Relaxed crystal structures

Ti5Sb3 (Pnma), relaxed in r2SCAN:
{"group": "Pnma", "cell": {"a": 10.205, "b": 8.331, "c": 7.191}, "sites": [["Ti", "4c", 0.0049, 0.25, 0.0223], ["Ti", "4c", 0.2356, 0.25, 0.3174], ["Ti", "4c", 0.2808, 0.25, 0.8273], ["Ti", "8d", 0.0552, 0.0631, 0.7067], ["Sb", "4c", 0.4739, 0.25, 0.0895], ["Sb", "8d", 0.1783, 0.5092, 0.0657]]}
